Relaxed crystal structures

Pm3Ta2N6 (I4/mmm), relaxed in r2SCAN:
{"group": "I4/mmm", "cell": {"a": 4.029, "c": 19.544}, "sites": [["Pm", "2a", 0, 0, 0], ["Pm", "4e", 0, 0, 0.1795], ["Ta", "4e", 0, 0, 0.399], ["N", "4e", 0, 0, 0.2998], ["N", "8g", 0, 0.5, 0.0849]]}

Mg7TaN2 (P-6m2), relaxed in r2SCAN:
{"group": "P-6m2", "cell": {"a": 3.077, "c": 20.862}, "sites": [["Ta", "1a", 0, 0, 0], ["N", "2h", "1/3", "2/3", 0.0634], ["Mg", "2i", "2/3", "1/3", 0.1182], ["Mg", "2g", 0, 0, 0.2479], ["Mg", "2i", "2/3", "1/3", 0.374], ["Mg", "1b", 0, 0, 0.5]]}

Sc3Ta2N4 (P-3m1), relaxed in r2SCAN:
{"group": "P-3m1", "cell": {"a": 3.115, "c": 12.749}, "sites": [["Ta", "2d", "1/3", "2/3", 0.0934], ["N", "2c", 0, 0, 0.1901], ["Sc", "2d", "2/3", "1/3", 0.2961], ["N", "2d", "1/3", "2/3", 0.3971], ["Sc", "1b", 0, 0, 0.5]]}

Sc6Ta3N7 (R-3m), relaxed in r2SCAN:
{"group": "R-3m", "cell": {"a": 3.133, "c": 68.612}, "sites": [["Ta", "3a", 0, 0, 0], ["Ta", "6c", 0, 0, 0.2994], ["N", "6c", 0, 0, 0.3854], ["Sc", "6c", 0, 0, 0.072], ["N", "6c", 0, 0, 0.243], ["Sc", "6c", 0, 0, 0.4431], ["N", "6c", 0, 0, 0.1285], ["Sc", "6c", 0, 0, 0.1856], ["N", "3b", 0, 0, 0.5]]}

Sc5Ta3N6 (R-3m), relaxed in r2SCAN:
{"group": "R-3m", "cell": {"a": 3.127, "c": 60.839}, "sites": [["Ta", "3a", 0, 0, 0], ["Ta", "6c", 0, 0, 0.3718], ["N", "6c", 0, 0, 0.2745], ["Sc", "6c", 0, 0, 0.0812], ["N", "6c", 0, 0, 0.4354], ["Sc", "6c", 0, 0, 0.2095], ["N", "6c", 0, 0, 0.1451], ["Sc", "3b", 0, 0, 0.5]]}

Sc5Ta4N7 (R-3m), no spin, relaxed in r2SCAN:
{"group": "R-3m", "cell": {"a": 3.125, "c": 68.316}, "sites": [["N", "3a", 0, 0, 0], ["Ta", "6c", 0, 0, 0.3155], ["Ta", "6c", 0, 0, 0.3859], ["N", "6c", 0, 0, 0.0706], ["Sc", "6c", 0, 0, 0.2428], ["N", "6c", 0, 0, 0.4424], ["Sc", "6c", 0, 0, 0.1286], ["N", "6c", 0, 0, 0.1859], ["Sc", "3b", 0, 0, 0.5]]}

Lu6Ta3N7 (R-3m), no spin, relaxed in r2SCAN:
{"group": "R-3m", "cell": {"a": 3.262, "c": 71.092}, "sites": [["Ta", "3a", 0, 0, 0], ["Ta", "6c", 0, 0, 0.3013], ["N", "6c", 0, 0, 0.3825], ["Lu", "6c", 0, 0, 0.0694], ["N", "6c", 0, 0, 0.245], ["Lu", "6c", 0, 0, 0.4416], ["N", "6c", 0, 0, 0.1275], ["Lu", "6c", 0, 0, 0.1861], ["N", "3b", 0, 0, 0.5]]}

Sc6Ta3N7 (P-3m1), no spin, relaxed in r2SCAN:
{"group": "P-3m1", "cell": {"a": 3.119, "c": 23.075}, "sites": [["Ta", "1a", 0, 0, 0], ["Ta", "2d", "1/3", "2/3", 0.105], ["N", "2c", 0, 0, 0.1592], ["Sc", "2d", "2/3", "1/3", 0.2174], ["N", "2d", "1/3", "2/3", 0.2728], ["Sc", "2c", 0, 0, 0.3303], ["N", "2d", "2/3", "1/3", 0.3864], ["Sc", "2d", "1/3", "2/3", 0.4434], ["N", "1b", 0, 0, 0.5]]}

Sc4Ta3N5 (P-3m1), relaxed in r2SCAN:
{"group": "P-3m1", "cell": {"a": 3.118, "c": 17.696}, "sites": [["Ta", "1a", 0, 0, 0], ["Ta", "2d", "1/3", "2/3", 0.1325], ["N", "2d", "2/3", "1/3", 0.2027], ["Sc", "2c", 0, 0, 0.2795], ["N", "2d", "1/3", "2/3", 0.3516], ["Sc", "2d", "2/3", "1/3", 0.4264], ["N", "1b", 0, 0, 0.5]]}

Sc4Ta3N5 (P-3m1), relaxed in PBEsol:
{"group": "P-3m1", "cell": {"a": 3.096, "c": 17.607}, "sites": [["Ta", "1a", 0, 0, 0], ["Ta", "2d", "1/3", "2/3", 0.1336], ["N", "2d", "2/3", "1/3", 0.2028], ["Sc", "2c", 0, 0, 0.2799], ["N", "2d", "1/3", "2/3", 0.3519], ["Sc", "2d", "2/3", "1/3", 0.4264], ["N", "1b", 0, 0, 0.5]]}

Sc5Ta4N6 (P-3m1), relaxed in r2SCAN:
{"group": "P-3m1", "cell": {"a": 3.115, "c": 22.663}, "sites": [["Ta", "2d", "1/3", "2/3", 0.0512], ["Ta", "2c", 0, 0, 0.1551], ["N", "2d", "2/3", "1/3", 0.21], ["Sc", "2d", "1/3", "2/3", 0.2701], ["N", "2c", 0, 0, 0.3262], ["Sc", "2d", "2/3", "1/3", 0.3849], ["N", "2d", "1/3", "2/3", 0.4421], ["Sc", "1b", 0, 0, 0.5]]}
